Relaxed structures: I4/mmm Y2BiO2(001) on P4/nmm WO3(001)

2 cells of Y2BiO2(001) on 1 of WO3(001), with [110] along [100]; the film is strained by −2.7% and −2.7% in the plane and +2.6% along its normal. The learned potential PET-MAD placed the film on the substrate, for up to three pairs of terminations. DFT then relaxed up to 6 Å on each side of the interface, with the rest of the substrate held and the rest of the film rigid, and the same atoms of each slab alone.

The interface (4 Bi, 44 O, 12 W and 8 Y atoms), relaxed in r2SCAN+rVV10:
68
Lattice="5.3025 0 0 0 5.3025 0 0 0 50.4" pbc="T T F"
O 0 2.65 7.359
W 0.006 2.653 9.044
O 1.351 1.299 9.319
O 3.949 1.298 9.321
O 1.346 4.006 9.309
O 3.942 3.998 9.309
W 2.656 0.001 9.735
O 5.3 2.655 11.367
O 2.653 5.3 11.453
W 0 2.651 13.121
O 1.326 1.326 13.378
O 3.977 1.326 13.378
O 1.326 3.977 13.378
O 3.977 3.977 13.378
W 2.651 0 13.635
O 0 2.651 15.289
O 2.651 0 15.388
W 0 2.651 17.042
O 1.326 1.326 17.298
O 3.977 1.326 17.298
O 1.326 3.977 17.298
O 3.977 3.977 17.298
W 2.651 0 17.555
O 0 2.651 19.209
O 2.651 0 19.308
W 0 2.651 20.962
O 1.326 1.326 21.219
O 3.977 1.326 21.219
O 1.326 3.977 21.219
O 3.977 3.977 21.219
W 2.651 0 21.475
O 0 2.651 23.129
O 2.651 0 23.228
W 0 2.651 24.882
O 1.326 1.326 25.139
O 3.977 1.326 25.139
O 1.326 3.977 25.139
O 3.977 3.977 25.139
W 2.651 0.001 25.243
O 5.302 2.642 27.044
O 2.653 0.008 27.227
W 0.007 2.652 28.756
W 2.657 0.001 29.103
O 1.526 3.655 29.337
O 4.312 4.175 29.337
O 1.006 1.139 29.364
O 3.792 1.658 29.365
O 2.664 5.293 30.916
Y 2.64 2.641 31.365
Y 5.277 5.301 31.364
O 1.251 3.94 32.545
O 4.018 1.349 32.57
O 1.28 1.374 32.551
O 3.992 3.91 32.564
Y 2.632 5.292 33.547
Y 5.292 2.645 33.742
Bi 2.637 2.643 36.024
Bi 5.288 5.295 36.024
Y 5.283 2.643 38.281
Y 2.632 5.294 38.281
O 1.309 1.317 39.4
O 3.961 1.316 39.4
O 1.31 3.968 39.4
O 3.96 3.968 39.4
Y 2.636 2.642 40.577
Y 5.287 5.294 40.577
Bi 5.283 2.647 43.038
Bi 2.632 5.298 43.038

The strained slab of I4/mmm Y2BiO2(001) alone (4 Bi, 8 O and 8 Y atoms), relaxed in r2SCAN+rVV10:
20
Lattice="5.3025 0 0 0 5.3025 0 0 0 25.6" pbc="T T F"
Y 2.626 2.639 7.075
Y 5.277 5.29 7.076
O 1.3 1.314 8.13
O 3.952 1.314 8.13
O 1.3 3.965 8.13
O 3.95 3.965 8.13
Y 5.276 2.639 9.372
Y 2.625 5.291 9.372
Bi 2.624 2.639 11.497
Bi 5.275 5.29 11.497
Y 5.27 2.638 13.755
Y 2.619 5.29 13.755
O 1.296 1.313 14.874
O 3.948 1.312 14.874
O 1.297 3.963 14.874
O 3.947 3.964 14.874
Y 2.623 2.638 16.05
Y 5.274 5.289 16.05
Bi 5.27 2.642 18.512
Bi 2.619 5.294 18.512
